Relaxed structures: Pm-3m Sc3InN(110) on Pm-3m LaAlO3(110)

2 cells of Sc3InN(110) on 3 of LaAlO3(110), with [1-10] along [1-11]; the film is strained by +3.8% and +3.8% in the plane and −1.6% along its normal. The learned potential PET-MAD placed the film on the substrate, for up to three pairs of terminations. DFT then relaxed up to 6 Å on each side of the interface, with the rest of the substrate held and the rest of the film rigid, and the same atoms of each slab alone.

The interface (21 Al, 8 In, 21 La, 8 N, 63 O and 24 Sc atoms), relaxed in r2SCAN+rVV10:
145
Lattice="3.7748 5.3384 0 -7.5497 5.3384 0 0 0 44.8" pbc="T T F"
O -5.662 4.324 6.733
O -1.887 4.324 6.733
O 1.888 4.324 6.733
O 0.001 2.528 7.634
O -3.774 7.867 7.634
O 0.001 7.867 7.634
La -3.774 5.275 7.698
La 0.001 5.275 7.698
La -3.774 10.614 7.698
Al -1.886 2.825 7.807
Al 1.889 2.824 7.807
Al -1.886 8.163 7.807
O -5.661 6.617 8.942
O -1.886 6.617 8.942
O 1.889 6.617 8.942
O -1.887 3.895 9.259
O 1.887 3.895 9.259
O -1.887 9.234 9.259
O 0 0.019 10.417
La -0.002 2.647 10.443
Al -5.661 5.342 10.417
Al -1.886 5.342 10.417
Al 1.888 5.342 10.417
O -3.774 5.357 10.417
O 0 5.357 10.417
La -3.777 7.986 10.443
La -0.002 7.985 10.443
O -1.887 1.38 11.711
O -5.662 6.718 11.711
O -1.887 6.718 11.711
O -5.66 4.064 11.825
O -1.885 4.064 11.825
O 1.889 4.064 11.825
La 0 0 13.093
O -3.775 2.669 13.093
Al -1.887 2.669 13.093
O 0 2.669 13.093
Al 1.887 2.669 13.093
La -3.775 5.338 13.093
La 0 5.338 13.093
O -3.775 8.008 13.093
Al -1.887 8.008 13.093
O -1.887 1.335 14.428
O -5.662 4.004 14.428
O -1.887 4.004 14.428
O 1.887 4.004 14.428
O -5.662 6.673 14.428
O -1.887 6.673 14.428
O 0 0 15.762
La -3.775 2.669 15.762
La 0 2.669 15.762
Al -5.662 5.338 15.762
O -3.775 5.338 15.762
Al -1.887 5.338 15.762
O 0 5.338 15.762
Al 1.887 5.338 15.762
La -3.775 8.008 15.762
O -1.887 1.335 17.097
O -5.662 4.004 17.097
O -1.887 4.004 17.097
O 1.887 4.004 17.097
O -5.662 6.673 17.097
O -1.887 6.673 17.097
La 0 0 18.432
O -3.775 2.669 18.432
Al -1.887 2.669 18.432
O 0 2.669 18.432
Al 1.887 2.669 18.432
La -3.775 5.338 18.432
La 0 5.338 18.432
O -3.775 8.008 18.432
Al -1.887 8.008 18.432
O 1.935 4.056 19.704
O -1.914 1.353 19.797
O -5.691 4.037 19.755
O -1.909 3.99 19.776
O -5.647 6.724 19.812
O -1.874 6.681 19.796
La -3.82 7.989 20.994
O 0.022 0.108 21.137
La -3.711 2.624 21.062
La -0.011 2.712 21.139
O -0.019 5.254 21.071
Al 1.867 5.344 21.125
Al -5.635 5.361 21.124
O -3.77 5.352 21.071
Al -1.897 5.287 21.157
O 2.031 3.91 22.243
O -5.624 3.982 22.407
O -2.063 3.867 22.487
O -1.836 6.555 22.526
O 1.758 6.644 22.53
O -5.566 6.627 22.587
Al -2.069 7.978 23.492
La 0.025 0.091 23.724
O 0.13 2.678 23.689
Al 1.956 2.869 23.691
O -3.757 7.944 23.859
Al -1.675 2.643 23.981
La -3.782 5.234 23.964
La -0.012 5.45 24.246
O -0.653 8.015 24.473
O 1.947 4.292 24.837
O -1.933 4.072 25.103
O -5.681 5.167 25.343
Sc -1.352 8.526 26.358
Sc 2.365 5.506 26.488
Sc -1.989 3.281 27.111
Sc -5.867 5.881 27.37
N -0.252 1.649 27.61
N -4.008 4.351 27.653
In -0.21 5.936 27.69
In -3.929 8.457 27.754
Sc 0.762 3.193 28.965
Sc -2.989 5.828 28.981
Sc 2.655 5.873 29.281
Sc -1.083 8.501 29.265
In -2.077 3.135 30.684
N 1.662 4.443 30.718
In -5.859 5.79 30.686
Sc -0.228 5.77 30.721
N -2.097 7.103 30.735
Sc -4 8.429 30.723
Sc 0.717 3.09 32.256
Sc -3.057 5.759 32.256
Sc 2.603 5.759 32.255
Sc -1.171 8.428 32.255
N -0.215 1.772 33.788
Sc -2.113 3.094 33.786
N -3.99 4.441 33.788
Sc -5.888 5.763 33.786
In -0.192 5.808 33.795
In -3.966 8.478 33.795
Sc 0.786 3.191 35.195
Sc -2.989 5.86 35.195
Sc 2.714 5.913 35.562
Sc -1.061 8.582 35.562
In -2.007 3.246 36.838
N 1.632 4.382 36.837
In -5.781 5.915 36.838
N -2.143 7.051 36.837
Sc -0.157 5.859 36.89
Sc -3.932 8.528 36.89
Sc 0.685 3.049 38.087
Sc -3.09 5.718 38.087

The strained slab of Pm-3m Sc3InN(110) alone (8 In, 8 N and 24 Sc atoms), relaxed in r2SCAN+rVV10:
40
Lattice="3.7748 5.3384 0 -7.5497 5.3384 0 0 0 25.6" pbc="T T F"
Sc 2.628 5.768 6.867
Sc -1.149 8.439 6.867
N -0.259 1.686 8.194
Sc -2.061 3.142 8.184
N -4.034 4.356 8.194
Sc -5.836 5.813 8.184
In -0.128 5.876 8.164
In -3.903 8.545 8.164
Sc 0.809 3.198 9.51
Sc -2.965 5.867 9.51
Sc 2.654 5.807 9.816
Sc -1.121 8.476 9.816
N 1.672 4.419 11.25
N -2.102 7.088 11.25
In -2.081 3.113 11.254
Sc -0.22 5.746 11.254
In -5.856 5.782 11.254
Sc -3.995 8.415 11.254
Sc 0.717 3.066 12.804
Sc -3.058 5.735 12.804
Sc 2.603 5.735 12.803
Sc -1.172 8.404 12.803
N -0.216 1.747 14.336
Sc -2.113 3.069 14.334
N -3.991 4.417 14.336
Sc -5.888 5.738 14.334
In -0.192 5.784 14.344
In -3.967 8.453 14.344
Sc 0.785 3.167 15.743
Sc -2.99 5.836 15.743
Sc 2.714 5.889 16.11
Sc -1.061 8.558 16.11
In -2.007 3.222 17.386
N 1.631 4.358 17.385
Sc -0.158 5.834 17.438
In -5.782 5.891 17.386
N -2.144 7.027 17.385
Sc -3.933 8.503 17.438
Sc 0.684 3.025 18.635
Sc -3.09 5.694 18.635
